Relaxed structures: F-43m ZnSe(110) on I-42m Cu2ZnGeSe4(101)

3 cells of ZnSe(110) on 2 of Cu2ZnGeSe4(101), with [001] along [010]; the film is strained by +4.0% and −1.5% in the plane and −0.2% along its normal. The learned potential PET-MAD placed the film on the substrate, for up to three pairs of terminations. DFT then relaxed up to 6 Å on each side of the interface, with the rest of the substrate held and the rest of the film rigid, and the same atoms of each slab alone.

The interface (20 Cu, 10 Ge, 70 Se and 40 Zn atoms), relaxed in r2SCAN+rVV10:
140
Lattice="5.5615 0 0 0 12.4476 0 0 0 57.6" pbc="T T F"
Se 1.168 5.478 6.859
Se 3.949 11.702 6.859
Se 4.241 3.115 7.864
Se 1.46 9.339 7.864
Ge 3.187 1.028 7.979
Ge 0.407 7.252 7.979
Cu 2.768 4.892 8.582
Cu 5.549 11.116 8.582
Se 1.307 0.586 9.311
Se 4.087 6.81 9.311
Zn 5.557 2.623 9.888
Zn 2.777 8.846 9.888
Se 1.454 4.463 10.549
Se 4.235 10.687 10.549
Cu 2.766 0.043 11.146
Cu 5.547 6.267 11.146
Se 4.156 1.877 11.812
Se 1.376 8.101 11.812
Ge 2.781 3.751 12.41
Ge 0 9.975 12.41
Se 4.144 5.648 12.987
Se 1.363 11.871 12.987
Cu 0 1.26 13.654
Cu 2.781 7.484 13.654
Se 1.417 3.072 14.273
Se 4.198 9.296 14.273
Zn 0 4.993 14.898
Zn 2.781 11.217 14.898
Se 4.198 0.69 15.523
Se 1.417 6.914 15.523
Cu 2.781 2.502 16.142
Cu 0 8.726 16.142
Se 4.144 4.339 16.809
Se 1.363 10.562 16.809
Ge 0 0.012 17.386
Ge 2.781 6.236 17.386
Se 1.363 1.909 17.962
Se 4.144 8.132 17.962
Cu 0 3.745 18.629
Cu 2.781 9.969 18.629
Se 1.417 5.557 19.248
Se 4.198 11.781 19.248
Zn 2.781 1.254 19.873
Zn 0 7.478 19.873
Se 4.198 3.175 20.498
Se 1.417 9.399 20.498
Cu 2.781 4.987 21.117
Cu 0 11.211 21.117
Se 1.363 0.6 21.784
Se 4.144 6.824 21.784
Ge 0 2.497 22.361
Ge 2.781 8.72 22.361
Se 1.363 4.393 22.938
Se 4.144 10.617 22.938
Cu 2.781 0.006 23.605
Cu 0 6.23 23.605
Se 4.198 1.818 24.224
Se 1.417 8.042 24.224
Zn 2.781 3.739 24.849
Zn 0 9.963 24.849
Se 4.198 5.66 25.474
Se 1.417 11.884 25.474
Cu 5.484 1.176 26.133
Cu 2.803 7.531 26.128
Se 1.423 2.999 26.708
Se 4.16 9.343 26.854
Ge 0.143 4.962 27.159
Ge 2.803 11.28 27.376
Se 1.215 6.979 27.863
Se 4.224 0.568 28.041
Cu 2.928 2.474 28.407
Cu 5.302 8.772 28.937
Se 4.452 4.24 29.021
Zn 3.047 6.156 29.138
Se 1.229 10.794 29.257
Se 3.63 7.93 30.529
Zn 1.163 0.282 30.662
Se 2.286 2.368 30.732
Cu 0.488 3.832 30.716
Cu 1.637 9.139 30.847
Se 5.323 0.51 32.647
Zn 3.904 2.684 32.58
Zn 4.305 6.96 32.648
Se 5.332 4.745 32.731
Se 0.285 8.932 32.787
Zn 4.461 10.796 33.195
Zn 1.29 0.612 34.615
Zn 1.306 4.73 34.622
Se 2.772 6.777 34.626
Se 2.648 2.642 34.68
Se 2.691 10.973 34.771
Zn 1.479 8.823 34.858
Se 5.492 0.59 36.666
Zn 4.112 2.658 36.659
Se 5.497 4.713 36.676
Zn 4.125 6.758 36.664
Se 5.465 8.861 36.713
Zn 4.167 10.973 36.728
Zn 1.348 0.571 38.671
Se 2.704 2.645 38.67
Zn 1.348 4.72 38.671
Se 2.704 6.794 38.67
Zn 1.348 8.869 38.671
Se 2.704 10.944 38.67
Se 5.485 0.571 40.661
Zn 4.129 2.645 40.662
Se 5.485 4.72 40.661
Zn 4.129 6.795 40.662
Se 5.485 8.869 40.661
Zn 4.129 10.944 40.662
Zn 1.348 0.571 42.653
Se 2.704 2.645 42.653
Zn 1.348 4.72 42.653
Se 2.704 6.794 42.653
Zn 1.348 8.869 42.653
Se 2.704 10.944 42.653
Se 5.485 0.571 44.644
Zn 4.129 2.645 44.645
Se 5.485 4.72 44.644
Zn 4.129 6.795 44.645
Se 5.485 8.869 44.644
Zn 4.129 10.944 44.645
Zn 1.358 0.578 46.614
Se 2.719 2.652 46.648
Zn 1.358 4.727 46.614
Se 2.719 6.801 46.648
Zn 1.358 8.876 46.614
Se 2.719 10.95 46.648
Se 5.481 0.581 48.61
Se 5.481 4.73 48.61
Se 5.481 8.88 48.61
Zn 4.122 2.656 48.69
Zn 4.122 6.806 48.69
Zn 4.122 10.955 48.69
Zn 1.762 0.583 50.149
Zn 1.762 4.732 50.149
Zn 1.762 8.881 50.149
Se 2.826 2.657 50.747
Se 2.826 6.806 50.747
Se 2.826 10.956 50.747

The strained slab of F-43m ZnSe(110) alone (30 Se and 30 Zn atoms), relaxed in r2SCAN+rVV10:
60
Lattice="5.5615 0 0 0 12.4476 0 0 0 32" pbc="T T F"
Se 0.04 0.571 6.912
Se 0.041 4.723 6.913
Se 0.042 8.872 6.909
Zn 4.542 2.647 7.509
Zn 4.54 6.797 7.508
Zn 4.539 10.944 7.508
Zn 1.339 0.572 8.968
Se 2.7 2.645 9.05
Zn 1.339 4.72 8.969
Se 2.698 6.794 9.05
Zn 1.338 8.869 8.967
Se 2.697 10.944 9.049
Se 5.498 0.567 11.012
Zn 4.138 2.642 11.045
Se 5.498 4.715 11.012
Zn 4.137 6.791 11.044
Se 5.498 8.865 11.012
Zn 4.136 10.941 11.044
Zn 1.345 0.56 13.015
Se 2.701 2.635 13.014
Zn 1.345 4.709 13.015
Se 2.701 6.784 13.014
Zn 1.345 8.858 13.015
Se 2.701 10.933 13.014
Se 5.482 0.56 15.005
Zn 4.126 2.635 15.006
Se 5.482 4.709 15.005
Zn 4.126 6.784 15.006
Se 5.482 8.858 15.005
Zn 4.126 10.933 15.006
Zn 1.345 0.56 16.997
Se 2.701 2.635 16.997
Zn 1.345 4.709 16.997
Se 2.701 6.784 16.997
Zn 1.345 8.858 16.997
Se 2.701 10.933 16.997
Se 5.482 0.56 18.988
Zn 4.126 2.635 18.989
Se 5.482 4.709 18.988
Zn 4.126 6.784 18.989
Se 5.482 8.858 18.988
Zn 4.126 10.933 18.989
Zn 1.355 0.567 20.957
Se 2.716 2.641 20.992
Zn 1.355 4.716 20.957
Se 2.716 6.79 20.992
Zn 1.355 8.866 20.957
Se 2.716 10.939 20.992
Se 5.478 0.571 22.954
Zn 4.119 2.646 23.034
Se 5.478 4.72 22.954
Zn 4.119 6.795 23.034
Se 5.478 8.869 22.954
Zn 4.119 10.944 23.034
Zn 1.759 0.572 24.493
Zn 1.759 4.721 24.493
Zn 1.759 8.87 24.493
Se 2.823 2.647 25.091
Se 2.823 6.796 25.091
Se 2.823 10.945 25.091

The interface (20 Cu, 10 Ge, 70 Se and 40 Zn atoms), relaxed in r2SCAN+rVV10:
140
Lattice="5.5615 0 0 0 12.4476 0 0 0 57.6" pbc="T T F"
Se 4.385 4.56 6.9
Se 1.604 10.784 6.9
Cu 2.961 3.06 7.721
Cu 0.181 9.284 7.721
Zn 3.206 5.93 8.371
Zn 0.425 12.154 8.371
Se 1.289 1.983 8.784
Se 4.07 8.207 8.784
Cu 5.196 3.893 9.048
Cu 2.415 10.116 9.048
Se 1.263 5.602 9.853
Se 4.044 11.826 9.853
Ge 2.793 1.331 10.534
Ge 0.013 7.555 10.534
Se 4.142 3.213 11.105
Se 1.361 9.437 11.105
Cu 2.713 5.056 11.675
Cu 5.494 11.279 11.675
Se 1.417 0.587 12.361
Se 4.198 6.811 12.361
Zn 0 2.508 12.986
Zn 2.781 8.732 12.986
Se 1.417 4.429 13.611
Se 4.198 10.653 13.611
Cu 2.781 0.018 14.23
Cu 0 6.241 14.23
Se 4.144 1.854 14.897
Se 1.363 8.078 14.897
Ge 2.781 3.751 15.474
Ge 0 9.975 15.474
Se 4.144 5.648 16.05
Se 1.363 11.871 16.05
Cu 0 1.26 16.718
Cu 2.781 7.484 16.718
Se 1.417 3.072 17.337
Se 4.198 9.296 17.337
Zn 0 4.993 17.961
Zn 2.781 11.217 17.961
Se 4.198 0.69 18.586
Se 1.417 6.914 18.586
Cu 2.781 2.502 19.205
Cu 0 8.726 19.205
Se 4.144 4.339 19.873
Se 1.363 10.562 19.873
Ge 0 0.012 20.449
Ge 2.781 6.236 20.449
Se 1.363 1.909 21.026
Se 4.144 8.132 21.026
Cu 0 3.745 21.693
Cu 2.781 9.969 21.693
Se 1.417 5.557 22.312
Se 4.198 11.781 22.312
Zn 2.781 1.254 22.937
Zn 0 7.478 22.937
Se 4.198 3.175 23.562
Se 1.417 9.399 23.562
Cu 2.781 4.987 24.181
Cu 0 11.211 24.181
Se 1.363 0.6 24.848
Se 4.144 6.824 24.848
Ge 0 2.497 25.425
Ge 2.781 8.72 25.425
Se 1.324 4.43 25.923
Se 4.173 10.578 26.073
Cu 0.023 6.27 26.657
Cu 2.749 12.402 26.678
Se 4.166 1.803 27.217
Se 1.467 8.024 27.351
Zn 2.785 3.781 27.774
Zn 5.542 9.864 28.022
Se 4.222 5.664 28.495
Se 1.391 11.786 28.567
Cu 5.521 1.167 29.083
Cu 2.911 7.565 29.193
Se 1.41 2.979 29.538
Se 4.159 9.359 30.16
Ge 5.557 4.71 30.323
Ge 2.753 11.371 30.502
Se 3.927 0.915 30.828
Se 1.94 6.202 30.854
Zn 5.288 9.111 32.41
Se 1.255 11.064 32.525
Zn 5.402 0.733 32.743
Se 1.232 2.661 32.817
Zn 5.189 4.456 32.762
Se 0.799 6.941 32.846
Se 3.934 8.977 34.52
Zn 2.53 6.927 34.626
Zn 2.593 11.034 34.65
Se 3.929 0.615 34.717
Se 3.779 4.793 34.683
Zn 2.484 2.647 34.8
Zn 5.293 4.819 36.619
Se 1.108 6.892 36.634
Zn 5.298 8.949 36.611
Se 1.127 10.993 36.615
Zn 5.339 0.616 36.678
Se 1.052 2.724 36.743
Se 3.889 0.647 38.637
Zn 2.533 2.721 38.637
Se 3.889 4.796 38.637
Zn 2.533 6.871 38.637
Se 3.889 8.945 38.637
Zn 2.533 11.02 38.637
Zn 5.314 0.647 40.629
Se 1.109 2.721 40.628
Zn 5.314 4.796 40.629
Se 1.109 6.871 40.628
Zn 5.314 8.945 40.629
Se 1.109 11.02 40.628
Se 3.889 0.647 42.62
Zn 2.533 2.721 42.62
Se 3.889 4.796 42.62
Zn 2.533 6.871 42.62
Se 3.889 8.945 42.62
Zn 2.533 11.02 42.62
Zn 5.314 0.647 44.611
Se 1.109 2.721 44.611
Zn 5.314 4.796 44.611
Se 1.109 6.871 44.611
Zn 5.314 8.945 44.611
Se 1.109 11.02 44.611
Se 3.904 0.653 46.614
Zn 2.543 2.729 46.58
Se 3.904 4.802 46.614
Zn 2.543 6.878 46.58
Se 3.904 8.951 46.614
Zn 2.543 11.027 46.58
Se 1.105 2.732 48.576
Se 1.105 6.881 48.576
Se 1.105 11.03 48.576
Zn 5.307 0.658 48.657
Zn 5.307 4.807 48.657
Zn 5.307 8.956 48.657
Zn 2.947 2.733 50.116
Zn 2.947 6.883 50.116
Zn 2.947 11.032 50.116
Se 4.011 0.659 50.714
Se 4.011 4.808 50.714
Se 4.011 8.957 50.714
